Relaxed structures: ScVB4

In ScVB4, every Sc atom was replaced by Y or Ta. Each began in the structure of ScVB4, and the atoms and the lattice relaxed within its symmetry.

ScVB4 (P6/mmm), relaxed in LDA (GPAW):
{"group": "P6/mmm", "cell": {"a": 2.997, "c": 6.487}, "sites": [["B", "4h", "1/3", "2/3", 0.2692], ["Sc", "1a", 0, 0, 0], ["V", "1b", 0, 0, 0.5]]}

ScVB4 (P6/mmm), relaxed in LAK (VASP):
{"group": "P6/mmm", "cell": {"a": 3.045, "c": 6.67}, "sites": [["B", "4h", "1/3", "2/3", 0.2695], ["Sc", "1a", 0, 0, 0], ["V", "1b", 0, 0, 0.5]]}

ScVB4 (P6/mmm), relaxed in MS-B86bl (VASP):
{"group": "P6/mmm", "cell": {"a": 3.044, "c": 6.645}, "sites": [["B", "4h", "1/3", "2/3", 0.2701], ["Sc", "1a", 0, 0, 0], ["V", "1b", 0, 0, 0.5]]}

YVB4 (P6/mmm), relaxed in PBEsol (VASP):
{"group": "P6/mmm", "cell": {"a": 3.075, "c": 6.94}, "sites": [["B", "4h", "1/3", "2/3", 0.2854], ["V", "1b", 0, 0, 0.5], ["Y", "1a", 0, 0, 0]]}

YVB4 (P6/mmm), relaxed in LDA (GPAW):
{"group": "P6/mmm", "cell": {"a": 3.048, "c": 6.894}, "sites": [["B", "4h", "1/3", "2/3", 0.2855], ["V", "1b", 0, 0, 0.5], ["Y", "1a", 0, 0, 0]]}

YVB4 (P6/mmm), relaxed in LAK (VASP):
{"group": "P6/mmm", "cell": {"a": 3.101, "c": 7.069}, "sites": [["B", "4h", "1/3", "2/3", 0.285], ["V", "1b", 0, 0, 0.5], ["Y", "1a", 0, 0, 0]]}

YVB4 (P6/mmm), relaxed in MS-B86bl (VASP):
{"group": "P6/mmm", "cell": {"a": 3.094, "c": 7.03}, "sites": [["B", "4h", "1/3", "2/3", 0.285], ["V", "1b", 0, 0, 0.5], ["Y", "1a", 0, 0, 0]]}

TaVB4 (P6/mmm), relaxed in LDA (GPAW):
{"group": "P6/mmm", "cell": {"a": 3.019, "c": 6.222}, "sites": [["B", "4h", "1/3", "2/3", 0.2635], ["Ta", "1a", 0, 0, 0], ["V", "1b", 0, 0, 0.5]]}

TaVB4 (P6/mmm), relaxed in MS-B86bl (VASP):
{"group": "P6/mmm", "cell": {"a": 3.051, "c": 6.33}, "sites": [["B", "4h", "1/3", "2/3", 0.263], ["Ta", "1a", 0, 0, 0], ["V", "1b", 0, 0, 0.5]]}

TaVB4 (P6/mmm), held on the lattice of ScVB4, relaxed in r2SCAN (VASP):
{"group": "P6/mmm", "cell": {"a": 3.033, "c": 6.629}, "sites": [["B", "4h", "1/3", "2/3", 0.2623], ["Ta", "1a", 0, 0, 0], ["V", "1b", 0, 0, 0.5]]}

TaVB4 (P6/mmm), held on the lattice of ScVB4, relaxed in PBEsol (VASP):
{"group": "P6/mmm", "cell": {"a": 3.023, "c": 6.547}, "sites": [["B", "4h", "1/3", "2/3", 0.2628], ["Ta", "1a", 0, 0, 0], ["V", "1b", 0, 0, 0.5]]}

TaVB4 (P6/mmm), held on the lattice of ScVB4, relaxed in LDA (GPAW):
{"group": "P6/mmm", "cell": {"a": 2.997, "c": 6.486}, "sites": [["B", "4h", "1/3", "2/3", 0.2627], ["Ta", "1a", 0, 0, 0], ["V", "1b", 0, 0, 0.5]]}

TaVB4 (P6/mmm), held on the lattice of ScVB4, relaxed in MS-B86bl (VASP):
{"group": "P6/mmm", "cell": {"a": 3.044, "c": 6.646}, "sites": [["B", "4h", "1/3", "2/3", 0.2619], ["Ta", "1a", 0, 0, 0], ["V", "1b", 0, 0, 0.5]]}
